Relaxed surfaces of Co2MnGe (Fm-3m)

Miller indices refer to the conventional cell with roughly a = 5.7 Å. A slab's termination, or an adsorbate's site, needn't be the most stable one. Unless it was free, the lattice is the bulk crystal's, which may come from another functional.

A (110) slab with Co4Ge4 beyond the crystal's formula (12 Co, 8 Ge and 4 Mn atoms, net moment 25.4 μB), relaxed in r2SCAN:
24
Lattice="4.0201 0 0 0 5.6853 0 0 0 24.3303" pbc="T T F"
Ge 0 0 6.936
Co 2.01 1.384 7.113
Co 2.01 4.301 7.113
Ge 0 2.843 7.165
Co 0 1.378 9.103
Mn 2.01 2.843 9.11
Co 0 4.307 9.103
Ge 2.01 0 9.22
Ge 0 2.843 11.139
Mn 0 0 11.16
Co 2.01 1.434 11.164
Co 2.01 4.252 11.164
Ge 2.01 0 13.191
Co 0 1.409 13.167
Mn 2.01 2.843 13.171
Co 0 4.276 13.167
Ge 0 2.843 15.111
Mn 0 0 15.22
Co 2.01 1.465 15.227
Co 2.01 4.221 15.227
Ge 2.01 0 17.165
Co 0 1.458 17.217
Co 0 4.227 17.217
Ge 2.01 2.843 17.394

A (110) slab with Ge2 beyond the crystal's formula (10 Co, 7 Ge and 5 Mn atoms, net moment 26.4 μB), relaxed in r2SCAN:
22
Lattice="4.0201 0 0 0 5.6853 0 0 0 26.3403" pbc="T T F"
Ge 0 2.843 7.372
Ge 2.01 0 9.134
Co 0 1.346 9.135
Mn 2.01 2.843 9.057
Co 0 4.339 9.135
Co 2.01 1.431 11.143
Ge 0 2.843 11.129
Co 2.01 4.254 11.143
Mn 0 0 11.199
Ge 2.01 0 13.17
Co 0 1.44 13.17
Mn 2.01 2.843 13.17
Co 0 4.245 13.17
Mn 0 0 15.142
Co 2.01 1.431 15.197
Ge 0 2.843 15.211
Co 2.01 4.254 15.197
Ge 2.01 0 17.206
Co 0 1.346 17.206
Co 0 4.339 17.206
Mn 2.01 2.843 17.283
Ge 0 2.843 18.969

A (110) slab with Ge4 beyond the crystal's formula (20 Co, 14 Ge and 10 Mn atoms, net moment 51.5 μB), relaxed in r2SCAN:
44
Lattice="4.0201 0 0 0 11.3706 0 0 0 28.3504" pbc="T T F"
Ge 0 2.836 7.416
Mn 2.01 2.834 9.074
Co 0 1.384 9.18
Co 0 4.292 9.173
Ge 2.01 0.059 9.269
Ge 2.01 5.627 9.25
Mn 0 5.793 11.086
Co 2.01 7.225 11.131
Ge 0 8.535 11.127
Co 2.01 9.843 11.146
Mn 0 11.269 11.103
Co 2.01 1.422 11.196
Ge 0 2.841 11.161
Co 2.01 4.256 11.179
Co 0 1.401 13.147
Co 0 4.289 13.146
Ge 2.01 5.7 13.133
Mn 2.01 2.843 13.187
Co 0 7.123 13.173
Mn 2.01 8.53 13.202
Co 0 9.931 13.177
Ge 2.01 11.359 13.185
Mn 0 5.683 15.148
Mn 0 0 15.164
Co 2.01 1.442 15.204
Ge 0 2.854 15.166
Co 2.01 4.282 15.173
Co 2.01 7.09 15.177
Ge 0 8.513 15.217
Co 2.01 9.924 15.204
Ge 2.01 0.001 17.19
Co 0 1.421 17.154
Mn 2.01 2.944 17.247
Co 0 4.37 17.205
Ge 2.01 5.678 17.223
Co 0 6.989 17.219
Co 0 9.957 17.171
Mn 2.01 8.42 17.265
Ge 0 2.784 19.081
Ge 0 8.586 19.1
Co 2.01 1.459 19.171
Co 2.01 9.922 19.177
Mn 0 0.009 19.277
Ge 2.01 0.007 20.934

A (110) slab with Co4Ge4 beyond the crystal's formula (24 Co, 14 Ge and 10 Mn atoms, net moment 59.5 μB), relaxed in r2SCAN:
48
Lattice="6.963 0 0 2.321 6.5648 0 0 0 24.3303" pbc="T T F"
Ge 0 0 6.927
Co 4.683 0.723 7.117
Co 7.042 2.391 7.117
Mn 4.642 3.282 7.08
Co 2.242 4.174 7.117
Co 4.601 5.842 7.117
Ge 2.442 1.726 7.15
Ge 6.842 4.839 7.15
Mn 3.482 0 9.135
Co 1.147 0.81 9.101
Mn 1.161 3.282 9.139
Co 8.138 5.754 9.101
Ge 5.806 1.641 9.17
Co 3.504 2.478 9.158
Co 5.78 4.087 9.158
Ge 3.478 4.924 9.17
Mn 0 0 11.141
Ge 2.316 1.638 11.149
Ge 6.968 4.927 11.149
Co 4.641 0.821 11.155
Co 6.968 2.466 11.166
Mn 4.642 3.282 11.182
Co 2.316 4.099 11.166
Co 4.643 5.744 11.155
Mn 3.482 0 13.148
Co 1.155 0.816 13.164
Ge 5.808 1.645 13.181
Co 3.482 2.461 13.175
Mn 1.161 3.282 13.189
Co 5.802 4.104 13.175
Ge 3.476 4.92 13.181
Co 8.129 5.749 13.164
Mn 0 0 15.191
Co 4.619 0.805 15.172
Ge 2.318 1.641 15.16
Co 6.977 2.472 15.229
Mn 4.642 3.282 15.195
Co 2.307 4.093 15.229
Ge 6.966 4.923 15.16
Co 4.665 5.76 15.172
Co 1.081 0.891 17.213
Ge 5.682 1.556 17.18
Co 3.44 2.559 17.214
Co 5.844 4.006 17.214
Ge 3.602 5.009 17.18
Co 8.203 5.674 17.213
Mn 3.482 0 17.251
Ge 1.161 3.282 17.403

A (110) slab with Ge2Mn6 beyond the crystal's formula (8 Co, 6 Ge and 10 Mn atoms, net moment 44.4 μB), relaxed in r2SCAN:
24
Lattice="4.0201 0 0 0 5.6853 0 0 0 24.3303" pbc="T T F"
Mn 2.01 1.44 6.536
Mn 2.01 4.245 6.536
Ge 0 2.843 7.185
Mn 0 0 7.293
Ge 2.01 0 9.111
Mn 2.01 2.843 9.067
Co 0 1.43 9.194
Co 0 4.255 9.194
Co 2.01 1.427 11.132
Co 2.01 4.258 11.132
Mn 0 0 11.176
Ge 0 2.843 11.2
Ge 2.01 0 13.131
Co 0 1.415 13.198
Mn 2.01 2.843 13.154
Co 0 4.27 13.198
Co 2.01 1.412 15.136
Co 2.01 4.273 15.136
Ge 0 2.843 15.219
Mn 0 0 15.264
Mn 2.01 2.843 17.037
Ge 2.01 0 17.146
Mn 0 1.403 17.794
Mn 0 4.283 17.794
